Relaxed structures: In0.4375Ga0.5625As/In0.4375Al0.3125Ga0.25P on GaAs(001)

Each layer is strained to the substrate's lattice, and an alloy is one quasirandom cell.

A superlattice of the two layers (Al9As24Ga19In20P24), relaxed in r2SCAN:
96
Lattice="7.9917 0 0 0 7.9917 0 0 0 34.9399" pbc="T T T"
Ga 4.02 4.046 0.775
In 7.962 4.058 0.767
Ga 4.02 7.94 0.792
In 7.963 7.928 0.762
As 2.096 4.104 2.242
As 5.889 4.017 2.332
As 2.081 7.887 2.265
As 5.906 7.977 2.354
In 2.037 2.013 3.767
Ga 5.937 2.016 3.75
Ga 2.049 5.981 3.764
Ga 5.946 5.983 3.771
As 0 5.92 5.118
As 7.875 2.092 5.217
As 4 5.995 5.248
As 4.099 1.993 5.344
Ga 4.022 4.026 6.701
Ga 7.945 4.04 6.683
Ga 4.036 7.958 6.71
In 7.955 7.969 6.715
As 1.997 4 8.053
As 2.109 0.006 8.156
As 5.972 4.101 8.175
As 5.884 7.895 8.276
In 2.076 2.032 9.753
In 5.936 2.028 9.758
In 2.06 5.97 9.752
Ga 5.933 5.973 9.751
As 7.887 5.988 11.167
As 0.011 2.002 11.282
As 4.104 5.976 11.389
As 4.007 2.009 11.506
In 7.954 7.955 12.846
Ga 4.038 4.024 12.876
In 7.951 4.03 12.857
Ga 4.039 7.958 12.87
As 2.097 4.096 14.318
As 2.089 7.892 14.326
As 5.894 3.985 14.446
As 5.908 0.01 14.453
In 2.048 2.004 15.85
Ga 2.055 5.987 15.826
Ga 5.943 5.987 15.841
Ga 5.935 2.004 15.896
As 0.006 5.908 17.168
As 7.903 2.082 17.328
As 3.995 5.999 17.32
As 4.078 1.986 17.479
Al 4.009 4.047 18.791
Al 7.973 4.054 18.753
Al 4.012 7.933 18.821
In 7.976 7.932 18.797
P 1.989 4.094 20.065
P 5.997 4.115 20.109
P 2.105 7.895 20.204
P 5.887 7.875 20.244
In 2.031 2.039 21.579
In 5.959 2.037 21.588
Al 2.021 5.953 21.55
Ga 5.958 5.952 21.614
P 0.02 5.982 22.847
P 3.962 5.878 22.961
P 0.003 1.991 23.05
P 3.992 2.106 23.163
In 0.028 4.048 24.486
Ga 3.977 4.049 24.489
In 0.028 7.922 24.484
In 3.97 7.933 24.485
P 5.892 4.104 25.866
P 2.107 4.004 25.959
P 5.996 7.879 25.981
P 1.998 7.984 26.077
Al 2.033 2.031 27.345
In 5.964 2.031 27.331
Ga 2.028 5.958 27.325
Ga 5.96 5.954 27.322
P 0 5.872 28.591
P 0.102 2.116 28.721
P 3.993 5.985 28.687
P 3.898 1.999 28.818
Al 0.021 4.044 30.091
Al 3.977 4.039 30.066
In 0.024 7.943 30.061
Al 3.977 7.942 30.059
P 2.02 4.115 31.422
P 5.974 4.089 31.37
P 5.883 7.904 31.441
P 2.117 7.881 31.496
Ga 5.939 5.982 32.819
In 2.06 2.018 32.872
In 5.932 2.016 32.855
Al 2.046 5.981 32.888
P 7.965 5.992 34.076
P 7.986 1.999 34.284
P 4.023 5.983 34.289
P 4.003 2.003 34.495
